Cubic SnTiH6 from first principles

This crystal was built from SnTiF6 (Fm-3m; itself a constructed crystal) by replacing F by H.

Structure relaxed by r2SCAN in the program VASP. Relaxed separately: the machine-learned potential SevenNet-0 and optB86b-vdW (VASP).

Computing times, on virtual CPUs of a shared Intel Xeon server
Method | k-points | One run
r2SCAN (VASP) | 7×7×7 | not given
optB86b-vdW (VASP) | 7×7×7 | not given
r2SCAN+SOC (VASP) | 7×7×7 | not given
rSCAN (GPAW) | 7×7×7 | 90 s on 8 CPUs
SevenNet-0 | n/a | under 1 s on 1 CPU
PBEsol+DMFT (w2dynamics) | 8×8×8 | not given
One run is the wall time to compute the 8-atom cell from scratch, at fixed geometry with those k-points, plus any analysis of its bands, orbitals and charges, which differs between methods. DMFT's k-points and times are for primitive cells, which can have fewer atoms, and one run covers its bands and all the iterations of its loop.

A machine-learned potential finds that this structure, once disturbed, distorts and gains at least 213 meV per atom. r2SCAN tends to overstate a metal's moments. Optical values are for the mean permittivity over polarisations, from direct transitions, broadened by 0.1 eV or more, and lack excitons, local fields and phonons. They have a k-mesh of their own (12×12×12), which can leave them a few per cent off. Free electrons have Gaussian fillings of 0.2 eV here, and an assumed damping of 0.1 eV. In tests on transparent crystals, the index at 589 nm was typically 11% too high in PBEsol and 6% too high in r2SCAN. In tests on known metals, the reflectance of orange or red light was typically 5 points off, but up to 30 in coloured ones such as copper and gold. Bulk SnTiH6 was computed with parallel spins. At its relaxed geometry under PBEsol, the lower of two antiparallel starts ends about 60 meV per magnetic atom higher, and no other order was tried. That test may not hold for r2SCAN, which finds much larger moments.

The crystal is cubic (Fm-3m). Its primitive cell in POSCAR format:
SnTiH6
1.0
0 3.7339 3.7339
3.7339 0 3.7339
3.7339 3.7339 0
H Ti Sn
6 1 1
Direct
0.7456 0.2544 0.2544
0.2544 0.7456 0.7456
0.2544 0.7456 0.2544
0.7456 0.2544 0.7456
0.2544 0.2544 0.7456
0.7456 0.7456 0.2544
0 0 0
0.5 0.5 0.5

Property | r2SCAN | SevenNet-0 | optB86b-vdW
Formation energy (eV/atom) | 0.342 | 0.254 | 0.382
Spin moment per atom (μB) | 0.25 | n/a | 0.22
Volume per atom (Å³) | 13.01 | 12.67 | 13.52
Reflectance at 589 nm (%) | 8.7 | n/a | n/a
Refractive index at 589 nm | 1.79 | n/a | n/a

It has no band gap in r2SCAN, and the states at the Fermi level are mainly Ti d. The hybrid HSE06 in the program VASP has no result, as it failed a test of convergence. Dynamical mean-field theory (PBEsol+DMFT in w2dynamics; U = 4.6 eV and J = 0.57 eV on Ti d) describes the paramagnet at 600 K. Such results depend on U and J. The paramagnet is a bad metal with frozen moments, and no quasiparticles at the Fermi level. It has unscreened d moments of up to 2.1 μB.

At 0 K, local-orbital LDA in the program SIESTA finds it unstable, with imaginary vibration at the zone centre (down to 359i cm⁻¹). In r2SCAN it is unstable against its elements.